Relaxed structures: amorphous Al50Si28Y12B10 oxynitride with 50% N

A learned potential made each cell by melting and quenching, and DFT then relaxed it at 0 K.

A cell of the glass, with its volume free (Al22B4N29O29Si13Y5), relaxed in r2SCAN+rVV10:
102
Lattice="10.5489 0 0 0 10.5489 0 0 0 10.5489" pbc="T T T"
Y 10.433 5.76 0.134
Si 7.729 3.235 0.181
Al 2.364 3.816 0.448
O 9.127 4.066 0.367
O 3.155 7.389 0.361
O 6.914 7.791 0.617
O 8.412 1.926 1.114
Si 5.381 4.937 1.061
Si 5 10.173 1.14
N 6.446 0.543 1.174
B 7.858 0.649 1.232
Al 10.194 2.672 1.196
Al 8.449 8.465 1.205
Al 0.256 10.51 1.193
N 6.552 3.721 1.265
Al 5.355 2.308 1.406
N 0.872 4.027 1.447
N 3.892 4.123 1.394
O 8.842 10.175 1.37
O 5.007 8.724 1.895
N 3.811 0.512 1.96
Al 3.559 7.307 2.098
O 10.486 1.381 2.429
N 5.235 6.127 2.404
Al 6.292 7.702 2.469
O 1.887 6.583 2.699
O 8.088 7.731 2.798
N 0.819 9.582 2.824
Al 1.034 4.989 3.002
Al 2.586 10.172 3.046
B 3.873 1.37 3.131
N 4.902 2.407 3.24
Al 3.901 3.988 3.287
N 9.966 5.437 3.676
N 3.181 8.528 3.655
Al 1.366 7.996 3.761
Al 10.53 0.42 3.943
N 2.75 1.165 4.007
N 2.2 4.019 4.073
Si 5.71 5.895 4.105
O 7.252 5.32 4.167
Al 8.626 6.56 4.15
O 5.701 0.129 4.387
N 5.752 7.574 4.473
Al 6.034 1.837 4.581
Y 9.115 3.621 4.643
O 7.851 1.669 4.656
Si 1.968 2.431 4.799
N 4.62 4.895 4.9
Si 4.25 8.281 4.92
N 0.334 1.977 5.043
N 9.491 10.009 5.227
N 0.933 8.068 5.601
B 5.789 10.212 5.647
Si 8.275 0.499 5.83
Al 2.901 4.654 5.759
N 8.699 7.258 5.9
O 3.536 7.314 6.051
Si 9.862 8.517 6.124
O 4.718 9.406 6.06
N 5.654 2.53 6.221
N 2.684 2.842 6.295
Al 5.718 4.362 6.435
N 6.905 10.3 6.539
O 8.761 4.202 6.691
Si 2.01 7.332 6.7
Al 0.296 1.593 6.836
Y 6.486 7.905 6.809
O 6.659 5.693 6.923
O 8.996 1.437 7.004
Si 4.154 2.583 7.038
N 1.94 5.659 6.983
Al 8.507 5.918 7.357
O 4.373 4.177 7.664
N 9.977 8.723 7.856
N 1.227 0.566 7.987
Al 8.885 2.974 7.993
Al 0.872 4.706 8.125
O 4.177 1.425 8.202
N 0.222 2.969 8.222
O 2.244 8.183 8.242
O 9.97 5.644 8.513
Al 0.91 9.479 8.554
N 7.777 7.151 8.691
O 5.233 7.771 8.718
Y 6.436 0.756 8.846
Y 3.749 6.011 8.91
Si 8.81 8.454 9.042
Si 1.114 1.775 9.16
N 7.559 2.679 9.164
O 7.916 9.757 9.394
B 3.823 1.927 9.501
O 1.83 5.046 9.678
Si 6.39 7.079 9.712
N 2.544 2.371 9.852
Al 2.988 8.85 9.987
N 5.58 5.686 10.14
O 4.396 9.895 10.18
O 4.938 2.024 10.252
O 1.353 9.569 10.342
O 0.193 1.395 10.52
O 9.587 7.943 10.529

A cell of the glass, with its volume free (Al22B5N28O28Si11Y5), relaxed in r2SCAN+rVV10:
99
Lattice="10.3161 0 0 0 10.3161 0 0 0 10.3161" pbc="T T T"
N 5.347 8.135 0.102
Si 2.267 0.441 0.194
B 2.39 2.92 0.276
Si 7.94 1.107 0.526
Y 7.384 3.982 0.515
Si 7.048 8.547 0.48
N 3.698 3.011 0.734
O 1.293 3.632 0.832
N 3.069 5.963 1.27
N 7.637 9.896 1.32
Al 9.071 6.4 1.372
N 0.458 7.023 1.41
O 7.483 7.265 1.396
O 5.742 5.002 1.524
Si 0.992 8.613 1.534
Al 4.075 7.512 1.572
N 8.527 2.209 1.731
Al 4.084 4.457 1.731
O 2.148 0.869 1.823
O 2.74 8.687 2.032
N 8.253 5.177 2.444
Y 0.48 2.388 2.579
Al 1.538 6.051 2.568
Al 6.602 6.023 2.718
O 5.271 7.416 2.872
N 0.104 9.296 2.868
Al 8.591 9.675 2.919
O 5.032 10.307 2.911
Al 3.122 10.182 3.065
O 0.497 4.695 3.166
Al 7.714 2.265 3.38
O 3.797 4.261 3.457
B 4.969 1.307 3.626
N 5.88 2.415 3.575
Si 9.24 4.832 3.74
Al 5.856 8.862 3.69
O 7.609 8.448 3.833
O 1.725 7.157 3.936
O 8.081 0.634 4.128
Si 5.106 3.82 4.301
Si 0.923 8.584 4.272
N 3.821 1.336 4.439
N 8.784 3.322 4.436
N 6.171 5.175 4.44
N 1.091 1.841 4.599
N 2.284 9.561 4.685
O 9.015 6.064 4.8
Si 2.309 0.913 5.24
Al 8.378 7.717 5.329
O 5.142 8.912 5.268
B 5.83 6.07 5.505
Al 10.089 2.556 5.566
N 10.178 8.317 5.573
Al 7.976 0.601 5.921
O 4.859 3.422 5.924
O 6.847 6.896 5.963
Al 4.627 1.622 6.239
O 4.638 5.973 6.241
O 10.208 4.146 6.338
Y 3.361 7.89 6.276
Y 8.061 4.816 6.415
O 7.87 9.164 6.491
O 1.587 6.241 6.643
N 6.267 0.851 6.744
Al 6.09 9.271 6.717
N 2.909 1.003 6.845
N 9.403 1.327 6.773
Si 0.45 7.394 6.878
O 2.55 3.686 7.437
Al 4.249 4.41 7.438
Al 1.094 4.685 7.489
O 9.371 6.69 7.481
O 5.072 8.329 7.758
O 7.66 3.243 8.012
N 1.148 8.473 7.985
Si 2.903 2.15 8.071
Y 9.53 9.762 8.238
Al 6.422 1.989 8.275
Al 9.241 2.37 8.292
N 4.6 2.502 8.3
O 6.867 5.951 8.464
O 0.113 3.605 8.67
Al 5.426 6.903 8.775
N 4.182 5.584 8.868
Al 8.383 6.61 8.948
O 1.511 5.608 9.204
B 1.732 8.564 9.256
O 7.993 8.312 9.415
N 8.987 1.073 9.525
N 2.066 1.87 9.556
N 3.018 7.952 9.646
Si 2.94 6.174 9.805
B 4.142 8.913 9.953
N 6.493 1.8 10.15
Al 0.307 4.632 10.052
N 9.026 5.437 10.145
N 3.883 10.307 10.135
Al 4.69 1.742 10.157
N 1.112 9.464 10.309

A cell of the glass, with its volume free (Al22B4N29O29Si13Y5), relaxed in r2SCAN+rVV10:
102
Lattice="10.4873 0 0 0 10.4873 0 0 0 10.4873" pbc="T T T"
N 6.319 7.221 0.149
O 7.892 9.592 0.388
N 5.104 0.609 0.46
O 3.014 2.546 0.462
Al 2.842 8.588 0.499
N 9.527 7.037 0.564
Si 4.361 3.472 0.766
O 0.28 10.179 0.771
N 8.661 3.809 1.101
O 3.601 4.924 1.128
O 0.723 2.371 1.224
Al 7.268 2.48 1.244
Al 10.4 8.5 1.326
O 1.501 7.769 1.368
N 4.404 8.675 1.362
Al 9.091 5.643 1.7
Si 5.739 7.75 1.709
N 5.678 3.221 1.783
Si 10.144 3.434 1.914
Si 4.392 10.333 1.886
N 2.676 10.4 1.941
Al 1.073 0.802 2.022
Si 7.967 9.836 2.094
N 7.844 1.023 2.439
N 0.223 4.963 2.444
Y 2.527 6.24 2.641
O 9.361 9.083 2.643
O 5.028 6.597 2.706
N 6.859 8.659 2.652
O 8.266 6.045 3.185
B 2.161 9.827 3.23
O 9.798 2.574 3.252
N 5.016 0.115 3.486
Al 5.669 3.352 3.597
N 1.084 0.125 3.73
O 2.629 8.634 3.783
Si 8.468 1.843 3.862
Si 0.365 4.842 4.163
Al 6.079 9.228 4.213
O 1.61 3.842 4.298
B 4.404 1.018 4.449
N 4.279 2.45 4.372
O 5.954 5.051 4.396
Si 4.978 6.394 4.394
N 7.309 3.04 4.519
O 0.876 6.422 4.528
Al 7.787 5.026 4.565
Y 8.984 7.787 4.564
N 3.471 5.689 4.787
Al 3.194 3.791 5.001
N 5.128 7.927 5.068
N 9.052 0.972 5.163
N 9.553 4.588 5.188
Al 3.599 8.885 5.233
Al 0.159 0.144 5.272
O 7.468 9.342 5.36
N 3.91 0.209 5.711
O 7.746 6.375 5.802
Al 2.127 6.441 5.854
N 10.205 8.926 6.093
Si 7.966 0.207 6.196
Si 6.862 2.741 6.257
N 6.564 1.108 6.376
O 2.51 8.116 6.468
Al 2.871 1.425 6.679
N 2.915 3.302 6.72
Si 9.587 4.063 6.747
N 1.166 0.699 6.883
O 5.728 3.583 7.031
Al 5.175 0.329 7.138
O 8.295 3.043 7.087
Al 1.222 9.149 7.127
O 1.605 5.485 7.271
N 0.431 3.235 7.419
B 1.841 4.009 7.516
Al 7.62 6.287 7.523
O 8.518 10.479 7.724
B 0.73 1.812 7.778
Al 9.329 8.931 7.804
O 9.063 5.181 7.959
O 5.852 6.456 8.032
Al 4.29 3.202 8.088
N 4.027 1.352 8.233
N 8.024 7.837 8.481
Al 6.188 8.055 8.741
N 5.55 9.778 8.694
N 0.447 8.81 8.769
O 2.496 3.892 8.902
N 0.839 1.671 9.223
Y 9.166 3.131 9.382
Y 0.833 6.438 9.427
Si 4.229 0.254 9.526
Al 0.972 10.348 9.643
O 4.977 3.758 9.695
O 2.776 9.951 9.738
Y 4.578 5.926 9.802
O 2.861 7.199 9.782
Al 6.726 0.232 10.021
O 7.541 1.782 10.081
Si 1.631 3.016 10.138
O 0.513 4.273 10.206
Al 8.063 7.754 10.335

A cell of the glass, with its volume free (Al21B5N28O28Si11Y6), relaxed in r2SCAN+rVV10:
99
Lattice="10.5985 0 0 0 10.5985 0 0 0 10.5985" pbc="T T T"
N 7.595 6.287 0.178
Al 4.363 6.906 0.299
Al 4.876 3.654 0.463
Y 10.59 0.736 0.563
Al 7.326 2.037 0.57
N 1.927 1.897 0.709
Y 3.739 0.325 0.932
B 1.032 5.027 0.852
B 6.905 7.183 0.945
N 2.895 7.458 1.111
N 7.101 8.684 1.073
Si 1.458 8.408 1.307
O 5.958 1.499 1.598
O 8.795 2.201 1.6
N 5.626 6.965 1.762
N 1.909 4.84 1.859
O 1.646 9.991 2.016
N 4.741 3.782 2.26
Si 2.401 6.402 2.408
Si 5.92 8.599 2.375
N 0.982 7.333 2.589
O 4.593 9.538 2.598
Y 2.213 2.853 2.844
Si 5.322 2.297 2.922
Al 5.247 5.47 2.854
O 0.195 1.523 3.017
O 3.936 1.35 3.106
Si 9.166 1.896 3.16
Al 0.952 10.582 3.612
O 8.494 0.493 3.665
N 3.625 6.083 3.681
O 8.92 7.469 3.707
N 6.807 8.642 3.769
O 6.741 5.461 3.895
Al 0.004 7.54 4.035
Al 8.709 9.32 4.144
O 8.856 3.078 4.23
Al 3.917 10.284 4.21
N 6.227 2.496 4.269
N 10.581 9.351 4.451
Al 7.281 3.901 4.553
O 2.536 3.979 4.694
Al 7.531 6.92 4.671
N 2.247 0.253 4.833
B 3.322 5.084 4.789
O 3.24 8.556 4.977
Al 4.203 7.138 5.289
Si 6.354 9.063 5.348
N 5.37 10.463 5.413
O 0.827 7.155 5.584
Al 1.551 8.89 5.556
Y 7.402 1.194 5.654
O 8.736 6.249 5.945
N 5.926 7.519 5.933
N 7.94 9.417 5.853
N 3.95 5.466 6.024
O 7.054 4.153 6.317
Si 2.068 0.703 6.49
N 0.864 1.851 6.746
Al 10.417 6.401 6.897
Y 2.571 3.578 7.028
Al 5.421 4.921 6.96
Si 4.831 0.212 7.061
N 3.517 1.258 7.156
O 1.609 9.704 7.17
Al 7.939 5.398 7.263
O 0.94 5.086 7.436
Al 8.882 9.216 7.382
N 8.996 0.556 7.555
N 6.228 1.121 7.803
O 4.661 3.672 7.844
O 10.047 7.968 7.834
N 4.702 9.315 7.795
Al 5.903 7.84 7.945
Si 10.391 1.502 7.976
N 6.43 5.984 8.114
O 9.31 5.444 8.317
Si 7.619 0.413 8.538
N 7.437 9.118 8.705
Al 5.341 2.427 8.789
O 9.897 2.769 8.876
Al 0.189 4.314 8.906
Al 1.401 9.535 9.021
O 0.541 0.495 9.1
O 1.93 3.37 9.233
B 4.366 9.233 9.212
O 4.828 7.835 9.52
O 3.049 9.646 9.699
Al 6.535 5.189 9.797
Y 9.548 7.073 9.978
O 3.976 2.362 10.127
N 6.475 3.3 10.097
N 7.839 0.542 10.235
B 2.458 2.565 10.181
O 5.321 10.091 10.183
Si 6.932 9.651 10.317
O 4.763 5.277 10.406
N 0.212 5.284 10.472
N 0.49 8.825 10.552

A cell of the glass, with its volume free (Al22B4N29O29Si13Y5), relaxed in r2SCAN+rVV10:
102
Lattice="10.4313 0 0 0 10.4313 0 0 0 10.4313" pbc="T T T"
O 1.744 2.76 0.025
Al 0.232 7.303 0.248
N 8.986 1.533 0.263
N 1.999 8.247 0.285
Si 6.2 9.619 0.52
Si 3.565 7.529 0.584
N 9.852 9.144 0.63
O 3.637 4.363 0.686
Y 7.046 6.598 0.654
O 6.754 4.388 0.88
N 4.752 8.77 0.985
O 1.384 0.489 1.194
Si 2.367 1.831 1.224
N 4.028 1.64 1.251
Y 1.109 4.549 1.486
Al 8.703 2.344 1.826
B 4.07 4.972 1.814
Al 1.39 9.265 1.887
N 7.15 9.985 1.886
N 3.666 6.392 1.954
O 0.562 6.737 2.044
O 9.409 3.972 2.195
Al 8.8 9.107 2.171
O 7.938 7.485 2.436
B 4.35 9.051 2.415
O 1.568 2.583 2.534
Si 6.615 4.036 2.48
N 6.951 2.379 2.7
Al 4.85 2.125 2.796
N 4.89 4.148 2.788
N 2.995 9.209 2.81
B 6.63 9.74 3.211
O 9.497 1.538 3.251
N 10.306 8.929 3.393
N 5.4 9.041 3.419
O 2.158 4.957 3.485
Si 3.031 6.338 3.59
Si 0.316 7.305 3.566
Si 0.668 2.037 3.836
N 7.251 4.958 3.799
Al 9.232 4.449 3.924
Al 7.791 6.731 3.982
Al 7.843 1.492 4.161
O 9.569 6.25 4.171
Al 3.106 10.399 4.223
N 4.255 1.401 4.301
N 7.494 10.178 4.312
N 1.393 0.661 4.399
Al 5.361 4.819 4.535
N 1.789 7.21 4.528
N 4.331 6.287 4.677
N 0.071 3.382 4.795
Al 5.075 7.964 4.842
Al 0.089 9.944 5.052
N 6.874 7.482 5.395
O 8.021 2.605 5.608
N 3.751 9.108 5.649
O 5.289 3.409 5.674
Si 4.016 2.202 5.753
Y 1.647 4.985 5.817
Si 2.342 8.137 5.925
Al 7.455 9.241 5.852
O 2.709 3.124 6.006
O 9.187 8.902 6.174
O 9.946 0.813 6.305
Al 9.758 2.573 6.32
O 1.124 9.104 6.347
Al 6.758 3.325 6.675
O 6.977 5.042 6.858
N 10.346 5.827 6.922
Si 6.813 6.645 6.931
N 6.177 9.938 7.043
N 3.935 1.179 7.105
O 2.745 7.04 7.098
Si 4.413 10.018 7.053
Al 9.628 7.399 7.163
O 5.323 7.024 7.404
Al 10.191 10.085 7.695
O 10.401 3.203 7.822
O 7.941 7.347 7.85
O 6.791 2.169 7.975
Si 6.876 0.513 8.192
Y 2.2 2.32 8.176
O 2.12 4.611 8.204
Si 3.978 7.446 8.179
Al 0.374 4.914 8.414
N 3.757 9.121 8.397
O 10.226 8.374 8.52
N 8.5 0 8.689
O 4.331 3.513 8.752
N 1.052 0.33 8.874
Al 2.163 9.393 9.255
Al 3.402 4.849 9.38
Al 8.672 8.526 9.499
N 3.995 6.581 9.63
N 6.524 0.607 9.934
B 8.104 0.791 9.919
O 6.941 8.483 10.012
O 0.669 5.615 10.055
Y 5.49 2.672 10.215
O 8.917 6.86 10.278
Al 0.022 0.415 10.424

A cell of the glass, with its volume free (Al22B4N29O29Si13Y5), relaxed in r2SCAN+rVV10:
102
Lattice="10.5738 0 0 0 10.5738 0 0 0 10.5738" pbc="T T T"
O 5.552 1.512 0.045
N 6.825 4.155 0.132
N 9.565 0.172 0.219
Si 4.323 0.398 0.225
N 1.078 1.979 0.348
Al 6.328 5.929 0.255
N 4.767 9.277 0.291
Si 9.932 1.87 0.476
Al 5.297 3.216 0.532
N 2.719 7.224 0.553
N 8.933 5.802 0.684
O 7.623 8.663 1.125
N 3.401 0.896 1.545
Al 8.241 4.301 1.464
Y 2.885 5.023 1.468
Al 8.945 7.399 1.526
Al 1.685 8.478 1.558
N 10.413 8.465 1.639
N 5.201 6.171 1.724
Al 4.294 7.929 1.738
Si 1.784 1.379 1.769
N 9.091 2.619 1.802
Al 9.87 10.174 2.05
N 4.988 3.445 2.356
O 0.746 0.444 2.592
O 5.463 8.946 2.802
Al 3.973 2.011 2.865
O 2.23 2.6 2.881
O 2.84 8.407 2.941
Al 7.291 8.827 2.926
Si 5.718 4.991 2.964
B 9.68 3.064 3.067
N 7.367 4.48 3.079
O 8.08 7.264 3.064
N 10.325 4.264 3.325
O 8.571 10.175 3.258
Y 7.036 2.209 3.408
N 2.521 5.221 3.581
N 5.032 0.977 3.983
Al 1.389 3.854 3.961
O 9.277 2.224 4.183
Si 5.265 9.86 4.161
Y 8.929 5.743 4.314
N 5.22 5.497 4.512
O 6.796 9.561 4.652
Al 2.511 8.302 4.847
Si 3.518 5.488 4.889
O 0.788 7.78 4.903
Al 8.564 9.836 5.126
O 4.236 9.206 5.18
B 5.062 1.705 5.341
O 8.899 8.12 5.363
Si 10.214 1.943 5.53
N 1.147 2.695 5.49
O 10.186 0.274 5.559
N 6.229 2.466 5.555
O 3.391 4.112 5.848
N 3.16 6.846 5.822
Al 6.114 5.543 6.067
Si 10.285 7.683 6.092
O 2.167 9.744 6.106
N 3.845 1.522 6.21
Si 2.629 2.763 6.342
N 7.836 4.934 6.312
O 9.964 6.105 6.496
Al 7.562 3.095 6.565
O 9.184 2.362 6.728
Al 3.794 10.066 6.737
Al 0.683 10.132 6.832
O 8.008 10.349 6.773
B 8.932 5.423 7.217
O 6.671 8.032 7.303
O 10.492 8.68 7.332
O 5.446 10.466 7.315
Si 3.659 6.829 7.429
N 5.26 6.114 7.54
Si 6.787 9.613 7.546
O 2.539 2.952 7.982
O 3.675 8.47 7.985
O 0.573 0.614 8.224
O 7.073 2.675 8.233
B 6.119 7.074 8.219
Y 4.813 2.026 8.268
N 2.659 6.041 8.531
Y 8.882 0.846 8.585
N 9.013 5.126 8.594
Al 2.438 4.292 9.12
O 7.21 9.92 9.111
N 3.496 0.463 9.251
Al 7.941 3.795 9.302
Al 1.678 0.702 9.645
N 6.36 7.196 9.592
N 0.126 7.319 9.648
Al 3.3 9.023 9.67
O 9.22 2.653 9.784
Si 1.704 6.615 9.827
Si 10.016 5.755 9.902
O 3.876 3.77 10.162
N 1.065 5 10.248
Al 6.52 8.845 10.349
Al 10.54 9.031 10.366
N 1.702 9.581 10.472
